Relaxed surfaces of Ga2BiSb (I-42d)

Miller indices refer to the conventional cell with roughly a = 6.2 Å, c = 12.4 Å. A slab's termination, or an adsorbate's site, needn't be the most stable one. Unless it was free, the lattice is the bulk crystal's, which may come from another functional.

A (001) slab with Bi4Ga2 beyond the crystal's formula (Bi7Ga8Sb3), relaxed in r2SCAN+rVV10:
18
Lattice="6.2104 0 0 0 6.2104 0 0 0 26.874" pbc="T T F"
Bi 2.704 0.529 7.148
Bi 0.53 2.721 7.141
Ga 4.792 1.565 8.715
Ga 1.58 4.783 8.743
Bi 3.188 3.156 10.298
Sb 6.131 6.135 10.34
Ga 1.511 1.544 11.763
Ga 4.726 4.645 11.989
Sb 0.077 3.076 13.432
Bi 3.027 6.176 13.442
Ga 4.672 1.58 14.882
Ga 1.551 4.564 15.114
Sb 3.185 2.99 16.536
Bi 6.113 0.003 16.572
Ga 1.538 1.607 18.121
Ga 4.524 4.625 18.169
Bi 0.389 3.548 19.726
Bi 2.551 5.752 19.733

A (001) slab with Bi5Sb beyond the crystal's formula (Bi8Ga6Sb4), relaxed in r2SCAN+rVV10:
18
Lattice="6.2104 0 0 0 6.2104 0 0 0 26.874" pbc="T T F"
Bi 5.026 2.148 6.821
Bi 1.185 4.062 6.821
Bi 0 0 8.637
Sb 3.105 3.105 8.818
Ga 1.656 1.419 10.312
Ga 4.555 4.791 10.312
Bi 0 3.105 11.742
Sb 3.105 0 11.996
Ga 4.658 1.599 13.437
Ga 1.553 4.611 13.437
Sb 0 0 14.878
Bi 3.105 3.105 15.132
Ga 1.45 1.419 16.562
Ga 4.761 4.791 16.562
Sb 0 3.105 18.057
Bi 3.105 0 18.237
Bi 4.29 2.148 20.053
Bi 1.92 4.062 20.053

A (001) slab with Bi6Ga6 beyond the crystal's formula (Bi12Ga18Sb6), relaxed in r2SCAN+rVV10:
36
Lattice="6.2104 0 0 0 12.4208 0 0 0 29.9775" pbc="T T F"
Bi 5.256 1.949 8.539
Bi 1.118 10.47 8.539
Ga 0.923 3.765 9.44
Ga 5.452 8.654 9.44
Ga 0.083 0 10.242
Sb 0.083 6.21 10.249
Bi 3.302 2.997 10.569
Bi 3.074 9.427 10.57
Ga 1.54 1.185 11.809
Ga 4.84 11.235 11.812
Ga 4.804 4.848 11.968
Ga 1.575 7.573 11.966
Sb 0.141 3.055 13.274
Sb 0.027 9.363 13.275
Bi 3.19 0 13.606
Bi 3.189 6.211 13.634
Ga 4.728 1.776 14.974
Ga 1.623 4.434 15.004
Ga 4.755 7.986 15.006
Ga 1.65 10.646 14.972
Bi 0.084 0 16.343
Bi 0.084 6.21 16.372
Sb 3.246 3.155 16.704
Sb 3.132 9.268 16.703
Ga 1.699 1.363 18.01
Ga 4.681 11.058 18.012
Ga 4.645 5.025 18.169
Ga 1.735 7.397 18.166
Bi 0.197 3.213 19.409
Bi 6.179 9.205 19.408
Sb 3.189 0 19.728
Ga 3.188 6.211 19.736
Ga 4.028 2.446 20.538
Ga 2.346 9.977 20.538
Bi 2.151 4.262 21.438
Bi 4.224 8.162 21.439

A (001) slab with Bi2Ga4 beyond the crystal's formula (Bi5Ga10Sb3), relaxed in r2SCAN+rVV10:
18
Lattice="6.2104 0 0 0 6.2104 0 0 0 29.9775" pbc="T T F"
Bi 5.924 0.408 8.586
Ga 4.063 2.311 9.489
Ga 1.722 1.445 10.205
Ga 4.811 4.682 10.243
Bi 0.267 3.099 11.853
Sb 3.199 6.09 11.857
Ga 4.783 1.484 13.318
Ga 1.662 4.736 13.546
Bi 3.289 3.091 14.983
Sb 0.036 6.205 14.985
Ga 1.574 1.552 16.429
Ga 4.825 4.669 16.645
Bi 3.195 0.13 18.122
Sb 0.238 3.108 18.106
Ga 4.855 1.632 19.734
Ga 1.605 4.71 19.759
Ga 3.987 3.963 20.481
Bi 5.872 5.84 21.385

A (001) slab with Bi7Sb beyond the crystal's formula (Bi14Ga14Sb8), relaxed in r2SCAN+rVV10:
36
Lattice="6.2104 0 0 0 12.4208 0 0 0 26.874" pbc="T T F"
Bi 2.146 6.649 6.654
Bi 1.916 1.222 6.985
Bi 4.322 4.564 6.962
Ga 3.383 11.604 8.165
Sb 2.91 8.994 8.431
Bi 0.059 6.036 8.739
Bi 6.058 12.237 8.711
Sb 3.13 2.923 9.026
Ga 4.718 7.971 10.094
Ga 1.696 10.777 10.198
Ga 1.516 4.471 10.428
Ga 4.868 1.491 10.493
Bi 3.229 6.196 11.681
Sb 0.058 9.375 11.769
Bi 3.107 12.413 11.966
Sb 0.065 3.043 12.088
Ga 1.607 7.778 13.217
Ga 4.678 4.658 13.437
Ga 4.794 10.868 13.437
Ga 1.607 1.538 13.657
Sb 0.065 6.272 14.786
Bi 3.107 9.324 14.908
Sb 0.058 12.362 15.105
Bi 3.229 3.12 15.193
Ga 1.516 4.845 16.446
Ga 4.868 7.825 16.381
Ga 1.696 10.96 16.676
Ga 4.718 1.344 16.78
Sb 3.13 6.393 17.848
Bi 0.059 3.28 18.135
Bi 6.058 9.5 18.163
Sb 2.91 0.322 18.443
Ga 3.383 10.133 18.709
Bi 4.322 4.752 19.912
Bi 1.916 8.094 19.889
Bi 2.146 2.666 20.22

A (001) slab with Bi2 beyond the crystal's formula (Bi6Ga8Sb4), relaxed in r2SCAN+rVV10:
18
Lattice="6.2104 0 0 0 6.2104 0 0 0 26.874" pbc="T T F"
Bi 5.14 2.12 6.805
Ga 0.789 3.819 7.782
Bi 0.073 0.042 8.72
Sb 3.148 3.153 8.746
Ga 1.74 1.528 10.334
Ga 4.571 4.811 10.303
Bi 0.002 3.127 11.77
Sb 3.109 0.006 11.978
Ga 4.658 1.592 13.437
Ga 1.553 4.648 13.437
Sb 6.207 0.006 14.896
Bi 3.103 3.127 15.105
Ga 1.365 1.528 16.54
Ga 4.745 4.811 16.571
Sb 6.168 3.153 18.128
Bi 3.033 0.042 18.154
Ga 2.316 3.819 19.092
Bi 4.176 2.12 20.069

A (001) slab with Bi2Ga6 beyond the crystal's formula (Bi8Ga18Sb6), relaxed in r2SCAN+rVV10:
32
Lattice="6.2104 0 0 0 12.4208 0 0 0 26.874" pbc="T T F"
Ga 5.58 2.095 8.218
Ga 0.829 4.117 8.226
Bi 5.936 6.537 8.56
Bi 0.47 12.094 8.559
Sb 3.204 3.105 8.888
Ga 3.203 9.319 9.614
Ga 1.591 7.584 10.226
Ga 4.817 11.05 10.227
Ga 1.74 1.394 10.342
Ga 4.669 4.816 10.345
Bi 0.095 3.101 11.794
Bi 0.092 9.312 11.818
Sb 3.122 6.239 11.958
Sb 3.281 12.39 11.958
Ga 1.613 4.645 13.445
Ga 4.718 7.776 13.429
Ga 1.676 10.855 13.423
Ga 4.781 1.566 13.451
Sb 0.176 0.031 14.916
Sb 0.017 6.182 14.916
Bi 3.197 3.109 15.056
Bi 3.2 9.32 15.08
Ga 1.563 7.604 16.529
Ga 4.845 11.027 16.532
Ga 1.712 1.371 16.647
Ga 4.696 4.837 16.648
Ga 0.098 3.102 17.26
Sb 0.099 9.315 17.986
Bi 3.575 0.327 18.315
Bi 2.831 5.883 18.314
Ga 3.934 8.304 18.648
Ga 2.475 10.326 18.656
